Relaxed surfaces of YBa2O3 (P-3m1)

Miller indices refer to the conventional cell with roughly a = 3.6 Å, c = 9.4 Å. A slab's termination, or an adsorbate's site, needn't be the most stable one. Unless it was free, the lattice is the bulk crystal's, which may come from another functional.

A (01-11) slab (20 Ba, 30 O and 10 Y atoms), relaxed in r2SCAN+rVV10 with the first 26 atoms held:
60
Lattice="7.1943 0 0 -1.7986 10.0406 0 0 0 30.6074" pbc="T T F"
O 0 6.47 12.342
O 3.597 6.47 12.342
Ba 1.799 8.339 12.825
Ba 5.396 8.339 12.825
O 1.799 0.543 13.184
O 5.396 0.543 13.184
Y 0 1.933 13.823
Y 3.597 1.933 13.823
O 1.799 3.323 14.462
O 5.396 3.323 14.462
Ba 0 5.568 14.821
Ba 3.597 5.568 14.821
O 1.799 7.437 15.304
O 5.396 7.437 15.304
Ba 0 9.305 15.786
Ba 3.597 9.305 15.786
O 0 1.509 16.146
O 3.597 1.509 16.146
Y 1.799 2.9 16.784
Y 5.396 2.9 16.784
O 0 4.29 17.423
O 3.597 4.29 17.423
Ba 1.799 6.534 17.783
Ba 5.396 6.534 17.783
O 0 8.403 18.265
O 3.597 8.403 18.265
Ba 3.574 1.196 7.35
Ba 3.86 6.016 7.803
Ba 0.15 3.787 8.122
Y 7.121 0.127 8.378
O 1.518 1.512 8.721
O 5.614 1.542 8.764
O 1.84 5.429 9.131
O 5.841 5.499 9.167
Ba 0.373 7.412 9.544
O 5.431 9.772 10.46
O 1.717 9.821 10.6
Y 1.817 1.126 10.944
Y 5.298 1.067 10.947
Ba 5.383 4.734 11.493
O -0.012 2.529 11.644
O 3.601 2.513 11.638
Ba 1.867 4.699 11.557
O 1.81 2.304 18.963
O 5.391 2.32 18.969
Ba 3.61 0.099 19.115
Ba 7.126 0.134 19.051
Y -0.019 3.706 19.664
Y 3.695 3.766 19.66
O 5.478 5.052 20.008
O 1.763 5.102 20.147
Ba -0.373 7.462 21.063
O 1.353 9.375 21.441
O 5.354 9.444 21.476
O 3.379 3.291 21.844
O 0.28 3.321 21.887
Y 1.871 4.706 22.23
Ba 1.648 1.046 22.485
Ba 3.334 8.857 22.804
Ba 5.419 3.637 23.258

A (01-11) slab (10 Ba, 15 O and 5 Y atoms), relaxed in r2SCAN+rVV10 with the first 13 atoms held:
30
Lattice="3.5971 0 0 -1.7986 10.0406 0 0 0 30.2477" pbc="T T F"
O 1.799 0.543 12.186
Y 0 1.933 12.825
O 1.799 3.323 13.463
Ba 0 5.568 13.823
O 1.799 7.437 14.305
Ba 0 9.305 14.788
O 0 1.509 15.148
Y 1.799 2.9 15.786
O 0 4.29 16.425
Ba 1.799 6.534 16.784
O 0 8.403 17.267
Ba 0 0.231 17.749
O 1.799 2.476 18.109
Ba 0 4.256 6.973
O 1.799 5.665 8.044
Ba 0 7.602 8.575
O 1.799 9.668 9.525
Y 1.799 1.017 9.953
Ba 1.799 4.599 10.534
O 0 2.415 10.665
O 0 6.502 11.011
Ba 1.799 8.284 11.781
Y 0 3.821 18.699
O 1.799 5.245 19.3
Ba 0 7.708 19.999
O 1.799 9.643 20.271
O 0 3.194 20.833
Ba 1.799 1.21 21.208
Y 1.799 4.794 21.49
O 0 5.94 21.775

A (01-12) slab (10 Ba, 15 O and 5 Y atoms), relaxed in r2SCAN+rVV10:
30
Lattice="3.5971 0 0 0 11.3986 0 0 0 26.7455" pbc="T T F"
Ba 1.799 1.923 7.687
Ba 1.799 5.764 7.912
O 0 3.783 8.044
O 0 8.335 8.221
Y 1.799 9.708 8.355
O 0 11.327 8.581
O 1.799 5.641 10.49
O 1.799 9.884 10.585
Ba 0 3.693 10.663
Ba 0 7.56 10.75
Y 0 0.029 10.829
O 1.799 1.501 11.041
O 0 0.195 13.185
Ba 1.799 5.457 13.322
Y 1.799 1.703 13.373
O 0 7.402 13.373
Ba 1.799 9.347 13.424
O 0 3.21 13.561
O 1.799 1.905 15.705
Y 0 3.376 15.917
Ba 0 7.244 15.996
Ba 0 11.111 16.083
O 1.799 4.92 16.16
O 1.799 9.163 16.256
O 0 3.477 18.164
Y 1.799 5.096 18.39
O 0 6.469 18.525
O 0 11.021 18.702
Ba 1.799 9.04 18.833
Ba 1.799 1.482 19.059

A (10-11) slab (20 Ba, 30 O and 10 Y atoms), relaxed in r2SCAN+rVV10:
60
Lattice="7.1943 0 0 1.7986 10.0406 0 0 0 30.6297" pbc="T T F"
Ba 7.19 3.82 7.248
Ba 4.218 6.641 7.638
Y 7.278 9.032 8.458
O 5.311 4.578 8.844
O 1.285 3.566 9.242
O 8.764 9.844 9.745
O 5.735 9.86 9.667
O 7.215 7.443 9.896
O 3.656 7.268 9.975
Ba 1.809 1.313 10.202
Ba 5.463 1.859 10.394
Ba 3.301 4.742 10.435
Ba 7.017 5.008 10.712
Y 1.859 8.111 11.079
Y 5.397 8.162 11.088
O 3.58 2.638 12.049
O 7.157 2.614 12.181
O 3.613 8.919 12.379
O 7.212 8.853 12.473
O 1.8 6.349 12.581
O 5.401 6.395 12.621
Ba 3.612 0.519 13.745
Ba 7.191 0.495 13.745
Ba 1.779 3.784 13.704
Ba 5.362 3.83 13.77
Y 3.606 7.136 13.89
Y 7.199 7.148 13.913
O 1.81 7.939 15.201
O 5.394 7.927 15.231
O 1.797 1.64 15.307
O 5.397 1.634 15.322
O 3.599 5.389 15.399
O 7.182 5.377 15.428
Y 1.794 6.167 16.717
Y 5.387 6.179 16.74
Ba 3.582 2.755 16.884
Ba 7.198 2.779 16.885
Ba 3.631 9.485 16.859
Ba 7.214 9.531 16.925
O 3.591 6.92 18.009
O 7.193 6.967 18.048
O 1.781 4.462 18.157
O 5.38 4.397 18.251
O 7.231 0.661 18.449
O 3.615 0.637 18.581
Y 3.596 5.153 19.541
Y 7.134 5.205 19.551
Ba 1.976 8.308 19.917
Ba 1.732 1.416 20.235
Ba 5.692 8.573 20.195
Ba 5.385 1.962 20.428
O 1.777 5.873 20.734
O 5.337 6.047 20.655
O 7.423 3.472 20.884
O 3.258 3.456 20.962
O 7.708 9.75 21.388
O 3.682 8.737 21.786
Y 1.715 4.283 22.172
Ba 4.775 6.674 22.992
Ba 1.803 9.496 23.381

A (10-10) slab (20 Ba, 30 O and 10 Y atoms), relaxed in r2SCAN+rVV10 with the first 24 atoms held:
60
Lattice="7.1943 0 0 0 9.5451 0 0 0 31.3761" pbc="T T F"
Y 0 0 13.092
Y 3.597 0 13.092
O 0 4.773 13.092
O 3.597 4.773 13.092
O 1.799 1.124 14.13
O 5.396 1.124 14.13
Ba 1.799 6.399 14.13
Ba 5.396 6.399 14.13
Ba 0 3.146 15.169
Ba 3.597 3.146 15.169
O 0 8.422 15.169
O 3.597 8.422 15.169
Y 1.799 0 16.207
Y 5.396 0 16.207
O 1.799 4.773 16.207
O 5.396 4.773 16.207
O 0 1.124 17.246
O 3.597 1.124 17.246
Ba 0 6.399 17.246
Ba 3.597 6.399 17.246
Ba 1.799 3.146 18.284
Ba 5.396 3.146 18.284
O 1.799 8.422 18.284
O 5.396 8.422 18.284
Ba 1.799 7.558 7.61
Ba 0.004 3.701 8.251
Ba 3.594 3.701 8.252
O 1.799 5.528 9.213
O 1.798 2.38 9.25
O 0.138 8.636 9.273
O 3.46 8.636 9.273
O 5.396 4.769 9.78
Y 5.396 0.035 10.024
Y 1.799 0.381 10.148
Ba 3.619 6.508 10.815
Ba 7.172 6.508 10.815
O 3.68 1.218 11.289
O 7.112 1.218 11.29
Ba 1.799 3.281 11.816
Ba 5.396 3.187 11.86
O 5.396 8.393 12.032
O 1.799 8.449 12.109
Y 0 9.487 19.216
Y 3.597 0.018 19.273
O 3.597 4.884 19.291
O 0 4.782 19.442
O 1.724 1.056 20.227
O 5.47 1.057 20.227
Ba 1.853 6.221 20.696
Ba 5.342 6.22 20.699
O 0 8.287 21.148
O 3.598 8.442 21.196
Ba 0.006 3.184 21.742
Y 1.716 9.539 22.146
Y 5.478 9.542 22.145
O 0 0.982 22.894
O 1.615 4.89 22.861
O 5.592 4.889 22.861
Ba 3.603 3.856 23.873
Ba 0.007 5.96 24.374
